Relaxed surfaces of CsC2AsH6Se2 (C2/c)

Miller indices refer to the conventional cell with roughly a = 9.9 Å, b = 10.0 Å, c = 9.8 Å, beta = 115.9°. A slab's termination, or an adsorbate's site, needn't be the most stable one. Unless it was free, the lattice is the bulk crystal's, which may come from another functional.

A (110) slab (4 As, 8 C, 4 Cs, 24 H and 8 Se atoms), relaxed in r2SCAN:
48
Lattice="7.1065 0 0 -3.0651 9.3459 0 0 0 32.4234" pbc="T T F"
H 1.549 2.931 8.171
H 1.065 1.366 8.872
H 2.769 1.895 8.983
C 1.73 2.218 8.973
H 2.442 5.172 9.835
Se -0.757 3.934 10.577
As 1.344 3.088 10.664
H 3.623 4.115 10.679
C 2.622 4.544 10.706
H 2.465 5.12 11.616
Se 1.848 1.623 12.344
Cs -1.445 7.195 12.265
Se 2.107 7.673 13.326
Cs 5.423 2.034 13.574
H 1.383 4.157 14.127
H 0.16 5.279 14.812
H 1.559 0.528 14.887
C 1.136 4.816 14.958
As 2.458 6.227 15.053
Se 4.53 5.292 15.225
H -0.145 8.996 15.649
H -1.779 8.272 15.654
C -1.214 9.202 15.695
H 1.147 4.256 15.894
H 2.761 2.715 16.53
C 2.057 7.115 16.729
H 0.988 7.322 16.774
H 2.622 8.046 16.77
Se 6.485 1.68 17.199
As 1.45 0.744 17.371
C 2.772 2.156 17.465
H 2.35 6.443 17.536
H 3.748 1.693 17.611
H 2.525 2.815 18.297
Cs -1.515 4.937 18.85
Se -1.264 8.644 19.097
Se 2.06 5.349 20.08
Cs 2.288 9.123 20.159
H 1.443 1.852 20.807
C 1.287 2.428 21.717
H 0.285 2.857 21.744
Se 4.666 3.037 21.846
As 2.564 3.884 21.759
H 1.466 1.799 22.589
H 1.139 5.077 23.441
C 2.178 4.753 23.451
H 2.844 5.606 23.552
H 2.36 4.04 24.252

A (110) slab with CO added as an adsorbate (4 As, 9 C, 4 Cs, 24 H, 1 O and 8 Se atoms), relaxed in r2SCAN with the first 24 atoms held:
50
Lattice="7.1065 0 0 -3.0651 9.3459 0 0 0 32.4234" pbc="T T F"
H 1.549 2.931 6.921
H 1.065 1.366 7.622
H 2.769 1.895 7.733
C 1.73 2.218 7.723
H 2.442 5.172 8.585
Se -0.757 3.934 9.327
As 1.344 3.088 9.414
H 3.623 4.115 9.429
C 2.622 4.544 9.456
H 2.465 5.12 10.366
Cs -1.445 7.195 11.015
Se 1.848 1.623 11.094
Se 2.107 7.673 12.076
Cs 5.423 2.034 12.324
H 1.383 4.157 12.877
H 1.559 0.528 13.637
H 0.16 5.279 13.562
C 1.136 4.816 13.708
As 2.458 6.227 13.803
Se 4.53 5.292 13.975
H -1.779 8.272 14.404
H -0.145 8.996 14.399
C -1.214 9.202 14.445
H 1.147 4.256 14.644
H 2.759 2.72 15.276
C 2.054 7.11 15.481
H 0.984 7.317 15.524
H 2.618 8.04 15.528
Se 6.483 1.676 15.951
As 1.451 0.746 16.12
C 2.768 2.164 16.213
H 2.345 6.435 16.287
H 3.746 1.706 16.364
H 2.517 2.825 17.041
Cs -1.466 4.936 17.602
Se -1.263 8.645 17.847
Se 2.121 5.392 18.887
Cs 2.297 9.145 18.941
H 1.511 1.87 19.529
C 1.319 2.434 20.44
H 0.316 2.86 20.433
As 2.586 3.896 20.55
C -1.753 6.626 20.557
Se 4.693 3.064 20.662
H 1.467 1.795 21.309
O -2.047 7.098 21.541
H 1.098 5.019 22.223
C 2.144 4.717 22.252
H 2.787 5.581 22.395
H 2.319 3.986 23.039

A (110) slab with CO added as an adsorbate (4 As, 9 C, 4 Cs, 24 H, 1 O and 8 Se atoms), relaxed in r2SCAN with the first 24 atoms held:
50
Lattice="7.1065 0 0 -3.0651 9.3459 0 0 0 32.4234" pbc="T T F"
H 1.549 2.931 6.921
H 1.065 1.366 7.622
H 2.769 1.895 7.733
C 1.73 2.218 7.723
H 2.442 5.172 8.585
Se -0.757 3.934 9.327
As 1.344 3.088 9.414
H 3.623 4.115 9.429
C 2.622 4.544 9.456
H 2.465 5.12 10.366
Cs -1.445 7.195 11.015
Se 1.848 1.623 11.094
Se 2.107 7.673 12.076
Cs 5.423 2.034 12.324
H 1.383 4.157 12.877
H 1.559 0.528 13.637
H 0.16 5.279 13.562
C 1.136 4.816 13.708
As 2.458 6.227 13.803
Se 4.53 5.292 13.975
H -1.779 8.272 14.404
H -0.145 8.996 14.399
C -1.214 9.202 14.445
H 1.147 4.256 14.644
H 2.763 2.713 15.28
C 2.054 7.115 15.477
H 0.984 7.315 15.523
H 2.613 8.049 15.519
Se 6.482 1.678 15.955
As 1.447 0.745 16.119
C 2.769 2.157 16.217
H 2.35 6.446 16.286
H 3.744 1.695 16.372
H 2.516 2.82 17.044
Cs -1.524 4.923 17.622
Se -1.263 8.641 17.843
Se 2.057 5.371 18.821
Cs 2.28 9.141 18.964
H 1.427 1.852 19.513
C 1.223 2.437 20.407
H 0.221 2.865 20.379
As 2.497 3.895 20.508
Se 4.597 3.056 20.657
C -2.309 7.61 20.931
O -1.358 7.035 21.12
H 1.355 1.816 21.293
H 0.991 5.057 22.137
C 2.033 4.748 22.189
H 2.68 5.611 22.322
H 2.192 4.032 22.993
